Relaxed structures: Cmcm ScGe(001) on P63/mmc InSe(0001)

4 cells of ScGe(001) on 6 of InSe(0001), with [100] along [11-20]; the film is strained by +3.9% and +0.4% in the plane and −0.6% along its normal. The learned potential PET-MAD placed the film on the substrate, for up to three pairs of terminations. DFT then relaxed up to 6 Å on each side of the interface, with the rest of the substrate held and the rest of the film rigid, and the same atoms of each slab alone.

The interface (28 Ge, 36 In, 28 Sc and 36 Se atoms), relaxed in r2SCAN+rVV10:
128
Lattice="4.0256 0 0 0 20.9178 0 0 0 50.4" pbc="T T F"
Se 0.006 2.33 7.054
Se 2.019 5.816 7.054
Se 0.006 9.303 7.054
Se 2.019 12.789 7.054
Se 0.006 16.275 7.054
Se 2.019 19.762 7.054
In 2.019 1.17 8.324
In 0.006 4.656 8.324
In 2.019 8.142 8.324
In 0.006 11.629 8.324
In 2.019 15.115 8.324
In 0.006 18.601 8.324
In 2.013 1.162 11.122
In 0 4.648 11.122
In 2.013 8.135 11.122
In 0 11.621 11.122
In 2.013 15.107 11.122
In 0 18.594 11.122
Se 0 2.324 12.389
Se 2.013 5.811 12.389
Se 0 9.297 12.389
Se 2.013 12.783 12.389
Se 0 16.269 12.389
Se 2.013 19.756 12.389
Se 2.013 1.162 15.518
Se 0 4.648 15.518
Se 2.013 8.135 15.518
Se 0 11.621 15.518
Se 2.013 15.107 15.518
Se 0 18.594 15.518
In 0 2.324 16.786
In 2.013 5.811 16.786
In 0 9.297 16.786
In 2.013 12.783 16.786
In 0 16.269 16.786
In 2.013 19.756 16.786
In 0 2.324 19.577
In 2.013 5.811 19.577
In 0 9.297 19.577
In 2.013 12.783 19.577
In 0 16.269 19.577
In 2.013 19.756 19.577
Se 2.013 1.162 20.845
Se 0 4.648 20.845
Se 2.013 8.135 20.845
Se 0 11.621 20.845
Se 2.013 15.107 20.845
Se 0 18.594 20.845
Se 0 2.324 23.974
Se 2.013 5.811 23.974
Se 0 9.297 23.974
Se 2.013 12.783 23.974
Se 0 16.269 23.974
Se 2.013 19.756 23.974
In 2.027 1.16 25.223
In 2.002 8.124 25.186
In 4.011 11.621 25.224
In 0.011 18.581 25.187
In 0.009 4.659 25.295
In 2.001 15.122 25.303
In 1.68 8.099 27.91
In 0.371 18.558 27.907
In 2.3 1.12 28.014
In 3.777 11.578 28.02
In 3.945 4.756 28.181
In 2.158 15.218 28.193
Se 3.676 9.21 29.219
Se 2.399 19.677 29.214
Se 0.307 2.306 29.322
Se 1.743 12.759 29.325
Se 1.929 5.988 29.515
Se 0.147 16.463 29.532
Sc 3.085 7.793 31.877
Sc 3.008 18.245 31.873
Ge 2.982 4.372 32.011
Ge 1.138 9.762 32.032
Ge 3.109 14.828 32.01
Ge 0.927 20.219 32.031
Sc 0.966 2.384 32.052
Sc 1.1 12.841 32.053
Sc 0.999 5.155 33.861
Ge 1.058 8.013 33.86
Sc 3.106 10.385 33.934
Sc 1.067 15.613 33.86
Ge 1.009 18.471 33.859
Sc 2.986 20.843 33.931
Ge 3.012 2.764 33.958
Ge 3.08 13.222 33.959
Sc 1.017 2.25 35.828
Ge 3.031 4.65 35.799
Sc 3.058 7.492 35.788
Ge 1.062 9.85 35.814
Sc 1.05 12.708 35.829
Ge 3.061 15.108 35.799
Sc 3.035 17.95 35.788
Ge 1.005 20.307 35.813
Ge 3.046 2.739 37.697
Sc 1.034 5.112 37.695
Ge 1.033 7.969 37.697
Sc 3.046 10.341 37.695
Ge 3.046 13.198 37.697
Sc 1.034 15.571 37.695
Ge 1.033 18.428 37.697
Sc 3.046 20.8 37.695
Sc 1.033 2.218 39.538
Sc 3.046 7.448 39.538
Sc 1.033 12.677 39.538
Sc 3.046 17.907 39.538
Ge 3.046 4.605 39.554
Ge 1.033 9.834 39.554
Ge 3.046 15.064 39.554
Ge 1.033 20.293 39.554
Ge 3.045 2.688 41.416
Ge 1.033 7.918 41.416
Ge 3.045 13.147 41.416
Ge 1.033 18.376 41.416
Sc 1.035 5.016 41.485
Sc 3.048 10.245 41.485
Sc 1.035 15.475 41.485
Sc 3.048 20.704 41.485
Sc 1.033 2.261 43.232
Sc 3.046 7.49 43.232
Sc 1.033 12.72 43.232
Sc 3.046 17.949 43.232
Ge 3.047 4.27 43.411
Ge 1.034 9.5 43.411
Ge 3.047 14.729 43.411
Ge 1.034 19.959 43.411

The strained slab of Cmcm ScGe(001) alone (28 Ge and 28 Sc atoms), relaxed in r2SCAN+rVV10:
56
Lattice="4.0256 0 0 0 20.9178 0 0 0 25.6" pbc="T T F"
Ge 3.049 4.266 7.032
Ge 1.036 9.495 7.032
Ge 3.049 14.723 7.032
Ge 1.037 19.954 7.033
Sc 1.036 2.28 7.232
Sc 3.049 7.51 7.232
Sc 1.036 12.738 7.232
Sc 3.049 17.969 7.232
Ge 3.049 2.733 9.047
Sc 1.036 5.065 8.975
Ge 1.036 7.963 9.047
Sc 3.049 10.294 8.976
Ge 3.049 13.192 9.047
Sc 1.036 15.523 8.975
Ge 1.036 18.422 9.047
Sc 3.049 20.753 8.975
Sc 1.036 2.236 10.928
Ge 3.049 4.639 10.913
Sc 3.048 7.465 10.928
Ge 1.036 9.868 10.913
Sc 1.036 12.694 10.928
Ge 3.049 15.098 10.913
Sc 3.048 17.924 10.928
Ge 1.036 20.327 10.913
Ge 3.048 2.749 12.802
Sc 1.036 5.122 12.8
Ge 1.035 7.979 12.802
Sc 3.049 10.351 12.8
Ge 3.048 13.208 12.802
Sc 1.036 15.581 12.8
Ge 1.035 18.438 12.802
Sc 3.049 20.81 12.8
Sc 1.036 2.228 14.643
Sc 3.048 7.457 14.643
Sc 1.036 12.687 14.643
Sc 3.048 17.916 14.643
Ge 3.048 4.614 14.659
Ge 1.036 9.844 14.659
Ge 3.048 15.073 14.659
Ge 1.036 20.303 14.659
Ge 3.048 2.698 16.521
Ge 1.035 7.927 16.521
Ge 3.048 13.157 16.521
Ge 1.035 18.386 16.521
Sc 1.037 5.026 16.59
Sc 3.05 10.255 16.59
Sc 1.037 15.485 16.59
Sc 3.05 20.714 16.59
Sc 1.035 2.271 18.337
Sc 3.048 7.5 18.337
Sc 1.035 12.729 18.337
Sc 3.048 17.959 18.337
Ge 3.049 4.28 18.516
Ge 1.036 9.509 18.516
Ge 3.049 14.739 18.516
Ge 1.036 19.968 18.516
